Relaxed structures from a DFT study of W(CO)6 adsorbed on amorphous HfO2 with 6.7 OH per nm²

They can include metastable forms and reference structures, such as a clean host or a free molecule. Learned potentials proposed many of the starting structures, and made any amorphous part.

A slab (C6H14Hf28O69W), relaxed in r2SCAN+rVV10 with the first 49 atoms held:
118
Lattice="11.0452 0 0 -0.3012 10.8186 0 0 0 34" pbc="T T F"
H 3.936 6.808 5
O 4.146 7.473 5.655
H 0.503 1.544 6.021
H 2.618 3.776 6.006
O 1.034 0.885 6.479
O 1.971 3.436 6.627
H 6.892 8.544 6.691
O 1.544 9.102 6.869
O 9.528 8.735 7.066
Hf 3.057 7.979 7.209
H 4.377 10.627 7.22
O 2.018 6.307 7.3
O 4.565 9.685 7.311
O 6.901 8.257 7.61
Hf -0.088 9.996 7.559
O 10.165 4.413 7.75
Hf 2.333 1.742 7.914
O 4.261 1.958 7.916
Hf 1.026 4.792 7.981
H 6.879 6.044 7.958
O 9.872 0.572 8.287
O 6.962 5.309 8.578
O 7.571 2.533 8.751
Hf 8.725 8.243 8.782
O 1.72 0.124 8.932
Hf 5.617 9.168 9.042
O 1.548 3.061 9.13
Hf 8.717 4.309 9.109
O 3.958 7.954 9.117
Hf 5.618 2.347 9.356
O 9.403 6.454 9.389
O 10.53 9.066 9.431
O 5.564 0.263 9.567
Hf 8.797 1.012 9.78
O 7.66 9.826 9.836
O 0.983 5.385 9.872
O 5.046 4.194 9.951
O 6.887 7.56 9.973
O 9.74 2.813 10.215
Hf 6.206 5.764 10.69
O 1.466 8.172 10.661
Hf 0.733 10.249 10.7
Hf -0.152 6.857 10.828
Hf 0.517 3.438 10.92
O 7.726 4.499 10.956
O 4.279 2.079 11.061
O 6.846 1.814 11.203
Hf 3.387 7.977 11.179
O 5.192 9.052 11.168
O 9.96 0.162 11.26
O 0.986 1.473 11.335
O 4.175 6.113 11.33
Hf 5.151 0.299 11.632
O 10.293 5.042 11.59
O 2.798 10.174 11.55
Hf 7.385 8.696 11.744
Hf 4.027 4.005 11.763
O 9.406 8.093 11.791
O 2.095 3.87 12.16
O 6.733 6.884 12.468
O 6.686 10.457 12.485
Hf 7.481 3.126 12.61
O 5.77 4.237 12.614
O 0.451 9.902 12.732
O 0.389 6.873 12.919
Hf 10.793 1.065 12.984
O 8.862 1.724 13.244
O -0.063 3.155 13.194
O 3.016 8.109 13.243
O 4.426 0.172 13.526
Hf 10.221 5.146 13.576
O 8.278 4.691 13.803
Hf 10.155 8.592 13.758
O 7.944 8.766 13.836
Hf 2.251 10.084 13.762
H 5.796 4.854 13.938
O 3.203 5.194 14.022
Hf 7.915 0.132 14.13
O 1.571 1.222 14.079
O 6.574 1.865 14.109
Hf 1.86 3.324 14.163
O 3.899 2.854 14.322
Hf 7.413 6.689 14.375
Hf 1.929 6.798 14.374
O 9.632 10.529 14.397
O 9.451 6.828 14.605
O 0.747 5.049 14.81
O 5.88 5.297 14.855
O 0.992 8.618 14.869
Hf 4.936 1.32 15.096
O 3.156 10.641 15.7
O 6.272 10.692 15.72
Hf 4.182 4.661 15.812
O 6.612 7.651 15.942
O 10.223 2.59 16.022
H 6.164 9.755 15.979
O 2.951 6.45 16.174
O 2.33 3.592 16.257
H 6.022 7.144 16.52
H 2.639 10.612 16.509
O 5.029 2.793 16.625
H 1.66 4.191 16.608
C 10.141 1.886 16.921
O 9.339 8.83 16.902
H 3.16 6.912 16.989
H 5.393 2.75 17.511
O 4.901 5.528 17.498
C 9.43 9.813 17.47
H 5.635 5.178 18.006
O 2.077 0.173 18.424
C 0.951 0.368 18.491
W 9.985 0.709 18.58
C 7.975 1.092 18.627
O 6.861 1.352 18.671
C 10.323 2.359 19.74
C 9.519 10.392 20.282
O 10.522 3.276 20.392
O 9.424 9.766 21.232

A slab (C6H14Hf28O69W), relaxed in r2SCAN+rVV10 with the first 49 atoms held:
118
Lattice="11.0452 0 0 -0.3012 10.8186 0 0 0 34" pbc="T T F"
H 3.936 6.808 5
O 4.146 7.473 5.655
H 0.503 1.544 6.021
H 2.618 3.776 6.006
O 1.034 0.885 6.479
O 1.971 3.436 6.627
H 6.892 8.544 6.691
O 1.544 9.102 6.869
O 9.528 8.735 7.066
Hf 3.057 7.979 7.209
H 4.377 10.627 7.22
O 2.018 6.307 7.3
O 4.565 9.685 7.311
O 6.901 8.257 7.61
Hf -0.088 9.996 7.559
O 10.165 4.413 7.75
Hf 2.333 1.742 7.914
O 4.261 1.958 7.916
Hf 1.026 4.792 7.981
H 6.879 6.044 7.958
O 9.872 0.572 8.287
O 6.962 5.309 8.578
O 7.571 2.533 8.751
Hf 8.725 8.243 8.782
O 1.72 0.124 8.932
Hf 5.617 9.168 9.042
O 1.548 3.061 9.13
Hf 8.717 4.309 9.109
O 3.958 7.954 9.117
Hf 5.618 2.347 9.356
O 9.403 6.454 9.389
O 10.53 9.066 9.431
O 5.564 0.263 9.567
Hf 8.797 1.012 9.78
O 7.66 9.826 9.836
O 0.983 5.385 9.872
O 5.046 4.194 9.951
O 6.887 7.56 9.973
O 9.74 2.813 10.215
Hf 6.206 5.764 10.69
O 1.466 8.172 10.661
Hf 0.733 10.249 10.7
Hf -0.152 6.857 10.828
Hf 0.517 3.438 10.92
O 7.726 4.499 10.956
O 4.279 2.079 11.061
O 6.846 1.814 11.203
Hf 3.387 7.977 11.179
O 5.192 9.052 11.168
O 9.968 0.167 11.255
O 0.989 1.482 11.341
O 4.17 6.113 11.331
Hf 5.158 0.299 11.636
O 10.297 5.038 11.592
O 2.796 10.183 11.552
Hf 7.385 8.69 11.748
Hf 4.026 3.994 11.771
O 9.407 8.094 11.805
O 2.084 3.901 12.164
O 6.732 6.885 12.464
O 6.701 10.456 12.486
Hf 7.481 3.13 12.604
O 5.777 4.257 12.601
O 0.453 9.901 12.731
O 0.393 6.867 12.916
Hf 10.791 1.066 12.986
O -0.067 3.156 13.227
O 3.016 8.114 13.24
O 8.861 1.733 13.257
O 4.447 0.128 13.535
Hf 10.233 5.148 13.578
O 8.283 4.711 13.784
Hf 10.157 8.601 13.768
Hf 2.252 10.09 13.76
H 5.77 4.899 13.895
O 7.931 8.751 13.859
O 3.201 5.215 14.041
Hf 7.911 0.137 14.139
O 1.569 1.227 14.074
O 6.56 1.866 14.07
O 3.897 2.855 14.223
Hf 1.866 3.332 14.161
Hf 7.442 6.677 14.373
Hf 1.925 6.803 14.362
O 9.623 10.527 14.37
O 9.479 6.828 14.626
O 0.746 5.046 14.833
O 5.86 5.342 14.817
O 0.995 8.62 14.868
Hf 4.922 1.356 15.068
O 3.111 10.711 15.712
O 6.25 10.741 15.721
Hf 4.202 4.709 15.814
O 6.775 7.524 16.067
H 6.139 9.836 16.056
O 2.393 3.578 16.236
O 2.972 6.503 16.169
H 2.791 0.003 16.437
O 5.078 2.841 16.553
H 6.19 6.964 16.6
H 1.727 4.123 16.671
O 8.176 4.416 16.838
O 9.508 8.899 16.884
H 2.985 7.019 16.976
H 5.599 3 17.343
O 5.041 5.375 17.522
C 8.514 5.199 17.6
C 9.379 8.028 17.611
H 4.723 5.964 18.205
O 1.097 5.54 18.431
C 0.03 5.905 18.642
W 9.174 6.535 19.008
C 7.247 7.172 19.306
O 6.175 7.536 19.467
C 8.941 5.095 20.44
C 9.865 7.818 20.444
O 8.809 4.293 21.244
O 10.263 8.524 21.25

A slab (C6H14Hf28O69W), relaxed in r2SCAN+rVV10 with the first 49 atoms held:
118
Lattice="11.0452 0 0 -0.3012 10.8186 0 0 0 34" pbc="T T F"
H 3.936 6.808 5
O 4.146 7.473 5.655
H 0.503 1.544 6.021
H 2.618 3.776 6.006
O 1.034 0.885 6.479
O 1.971 3.436 6.627
H 6.892 8.544 6.691
O 1.544 9.102 6.869
O 9.528 8.735 7.066
Hf 3.057 7.979 7.209
H 4.377 10.627 7.22
O 2.018 6.307 7.3
O 4.565 9.685 7.311
O 6.901 8.257 7.61
Hf -0.088 9.996 7.559
O 10.165 4.413 7.75
Hf 2.333 1.742 7.914
O 4.261 1.958 7.916
Hf 1.026 4.792 7.981
H 6.879 6.044 7.958
O 9.872 0.572 8.287
O 6.962 5.309 8.578
O 7.571 2.533 8.751
Hf 8.725 8.243 8.782
O 1.72 0.124 8.932
Hf 5.617 9.168 9.042
O 1.548 3.061 9.13
Hf 8.717 4.309 9.109
O 3.958 7.954 9.117
Hf 5.618 2.347 9.356
O 9.403 6.454 9.389
O 10.53 9.066 9.431
O 5.564 0.263 9.567
Hf 8.797 1.012 9.78
O 7.66 9.826 9.836
O 0.983 5.385 9.872
O 5.046 4.194 9.951
O 6.887 7.56 9.973
O 9.74 2.813 10.215
Hf 6.206 5.764 10.69
O 1.466 8.172 10.661
Hf 0.733 10.249 10.7
Hf -0.152 6.857 10.828
Hf 0.517 3.438 10.92
O 7.726 4.499 10.956
O 4.279 2.079 11.061
O 6.846 1.814 11.203
Hf 3.387 7.977 11.179
O 5.192 9.052 11.168
O 9.977 0.156 11.244
O 0.989 1.482 11.342
O 4.172 6.113 11.328
O 2.799 10.173 11.55
Hf 5.161 0.301 11.637
O 10.297 5.036 11.594
Hf 4.024 4.006 11.761
O 9.404 8.089 11.793
Hf 7.38 8.7 11.752
O 2.087 3.868 12.165
O 6.733 6.885 12.471
O 6.687 10.457 12.508
Hf 7.478 3.122 12.61
O 5.767 4.242 12.609
O 0.455 9.901 12.728
O 0.392 6.868 12.917
Hf 10.791 1.06 12.98
O 8.856 1.709 13.203
O -0.076 3.151 13.24
O 3.02 8.108 13.244
O 4.419 0.168 13.527
Hf 10.224 5.149 13.578
Hf 10.158 8.589 13.749
O 8.283 4.689 13.814
O 7.943 8.761 13.845
Hf 2.248 10.083 13.761
H 5.794 4.865 13.927
O 3.2 5.193 14.016
O 1.567 1.225 14.083
O 6.562 1.868 14.097
Hf 7.925 0.143 14.161
Hf 1.864 3.325 14.164
O 3.899 2.856 14.33
Hf 7.42 6.693 14.38
Hf 1.932 6.801 14.374
O 9.64 10.514 14.38
O 9.46 6.832 14.622
O 0.743 5.048 14.82
O 5.881 5.304 14.848
O 0.991 8.614 14.861
Hf 4.932 1.311 15.095
O 3.117 10.665 15.708
O 6.209 10.659 15.69
Hf 4.191 4.659 15.806
H 6.105 9.722 15.946
O 6.642 7.634 15.968
O 8.763 1.669 16.073
O 2.967 6.454 16.163
O 2.324 3.619 16.263
H 2.527 10.72 16.465
O 5.036 2.786 16.632
H 1.681 4.277 16.556
H 6.059 7.125 16.552
H 3.157 6.904 16.989
C 9.245 2.02 17.052
H 5.357 2.801 17.535
O 4.893 5.503 17.507
O -0.038 5.435 17.835
O 1.688 1.113 18.125
H 5.582 5.138 18.064
C 10.64 4.407 18.167
C 0.73 1.676 18.381
W 9.984 2.582 18.852
C 8.141 3.376 19.194
O 7.076 3.784 19.32
C 9.346 0.796 19.627
O 8.686 10.626 20.07
C 10.657 3.102 20.726
O -0.026 3.382 21.771

A slab (C6H14Hf28O69W), relaxed in r2SCAN+rVV10 with the first 49 atoms held:
118
Lattice="11.0452 0 0 -0.3012 10.8186 0 0 0 34" pbc="T T F"
H 3.936 6.808 5
O 4.146 7.473 5.655
H 0.503 1.544 6.021
H 2.618 3.776 6.006
O 1.034 0.885 6.479
O 1.971 3.436 6.627
H 6.892 8.544 6.691
O 1.544 9.102 6.869
O 9.528 8.735 7.066
Hf 3.057 7.979 7.209
H 4.377 10.627 7.22
O 2.018 6.307 7.3
O 4.565 9.685 7.311
O 6.901 8.257 7.61
Hf -0.088 9.996 7.559
O 10.165 4.413 7.75
Hf 2.333 1.742 7.914
O 4.261 1.958 7.916
Hf 1.026 4.792 7.981
H 6.879 6.044 7.958
O 9.872 0.572 8.287
O 6.962 5.309 8.578
O 7.571 2.533 8.751
Hf 8.725 8.243 8.782
O 1.72 0.124 8.932
Hf 5.617 9.168 9.042
O 1.548 3.061 9.13
Hf 8.717 4.309 9.109
O 3.958 7.954 9.117
Hf 5.618 2.347 9.356
O 9.403 6.454 9.389
O 10.53 9.066 9.431
O 5.564 0.263 9.567
Hf 8.797 1.012 9.78
O 7.66 9.826 9.836
O 0.983 5.385 9.872
O 5.046 4.194 9.951
O 6.887 7.56 9.973
O 9.74 2.813 10.215
Hf 6.206 5.764 10.69
O 1.466 8.172 10.661
Hf 0.733 10.249 10.7
Hf -0.152 6.857 10.828
Hf 0.517 3.438 10.92
O 7.726 4.499 10.956
O 4.279 2.079 11.061
O 6.846 1.814 11.203
Hf 3.387 7.977 11.179
O 5.192 9.052 11.168
O 9.964 0.165 11.256
O 0.985 1.479 11.338
O 4.171 6.113 11.329
Hf 5.157 0.299 11.634
O 10.298 5.038 11.595
O 2.797 10.182 11.552
Hf 7.386 8.69 11.749
Hf 4.025 3.999 11.771
O 9.408 8.092 11.805
O 2.084 3.879 12.159
O 6.735 6.885 12.465
O 6.697 10.455 12.488
Hf 7.486 3.131 12.602
O 5.779 4.252 12.598
O 0.453 9.901 12.73
O 0.396 6.867 12.919
Hf 10.79 1.065 12.984
O -0.07 3.155 13.229
O 3.02 8.114 13.241
O 8.86 1.73 13.256
O 4.445 0.141 13.533
Hf 10.238 5.15 13.582
O 8.288 4.706 13.794
Hf 10.162 8.6 13.768
Hf 2.253 10.09 13.759
H 5.784 4.897 13.881
O 7.933 8.753 13.857
O 3.2 5.205 14.004
Hf 7.912 0.135 14.139
O 1.571 1.226 14.069
O 6.564 1.868 14.082
O 3.899 2.859 14.239
Hf 1.862 3.33 14.158
Hf 7.442 6.683 14.378
Hf 1.935 6.804 14.371
O 9.625 10.527 14.37
O 9.48 6.828 14.63
O 0.754 5.042 14.835
O 5.869 5.34 14.805
O 0.998 8.623 14.864
Hf 4.921 1.354 15.071
O 3.119 10.707 15.709
O 6.256 10.745 15.728
Hf 4.205 4.697 15.783
O 3.008 6.498 16.137
O 6.768 7.529 16.066
H 6.146 9.842 16.067
O 2.426 3.543 16.232
H 2.517 10.77 16.456
O 5.165 2.867 16.559
H 6.146 7.02 16.61
H 1.78 4.05 16.738
O 9.542 8.887 16.846
H 6.019 3.005 16.978
O 8.012 4.411 16.965
H 3.17 6.911 16.988
O 4.914 5.54 17.49
C 9.408 8.024 17.58
C 8.419 5.218 17.672
H 5.368 5.025 18.159
O 1.018 5.382 18.341
C -0.013 5.819 18.586
W 9.182 6.56 19.005
C 7.302 7.329 19.344
O 6.268 7.776 19.525
C 9.987 7.834 20.395
C 8.929 5.173 20.484
O 10.446 8.53 21.176
O 8.789 4.401 21.316
